Relaxed point defects in CuAlBr4 (P-42c)

Each is one defect in a periodic cell, named by the atoms that it adds and removes. Nearby atoms may have rearranged, and its site needn't be the most stable one. Unless it was free, the lattice is the bulk crystal's, which may come from another functional.

Se in place of one Br atom (Al8Br31Cu8Se, charge +1), relaxed in r2SCAN+rVV10:
48
Lattice="-11.2373 0 0 0 -11.2373 0 -5.6187 -5.6187 10.5683" pbc="T T T"
Cu -11.245 -5.645 0.017
Cu -5.694 -5.63 0.032
Br -9.761 -9.833 1.319
Br -4.131 -9.849 1.348
Br -1.511 -7.043 1.344
Br -9.755 -4.246 1.337
Br -4.151 -4.242 1.337
Br -7.137 -1.382 1.319
Br -1.512 -1.412 1.321
Br -7.124 -7.046 1.372
Al -8.473 -11.252 2.639
Al -2.826 -11.27 2.641
Al -2.829 -5.634 2.638
Al -8.445 -5.635 2.658
Br -4.166 -12.654 3.941
Br -9.821 -12.615 3.917
Br -7.14 -9.844 3.932
Br -12.748 -4.223 3.925
Br -7.117 -4.224 3.936
Br -12.735 -9.896 3.964
Br -9.762 -7.016 3.987
Br -4.146 -7.024 3.951
Cu -5.659 -11.234 5.256
Cu -11.275 -5.594 5.295
Cu -5.646 -5.622 5.29
Cu -11.169 -11.01 5.527
Br -12.636 -12.706 6.525
Br -7.006 -12.767 6.603
Se -9.651 -9.794 6.642
Br -4.244 -9.759 6.611
Br -12.591 -7.139 6.614
Br -7.023 -7.115 6.636
Br -4.22 -4.172 6.64
Br -9.85 -4.103 6.622
Al -5.615 -14.065 7.927
Al -11.236 -13.987 7.888
Al -11.134 -8.468 7.888
Al -5.628 -8.45 7.932
Br -7.024 -15.359 9.24
Br -12.619 -15.285 9.223
Br -15.46 -12.72 9.207
Br -9.86 -12.612 9.164
Br -7.013 -9.767 9.25
Br -12.606 -9.734 9.211
Br -15.469 -7.138 9.243
Br -9.848 -7.054 9.249
Cu -11.269 -16.829 10.551
Cu -5.625 -5.629 10.567
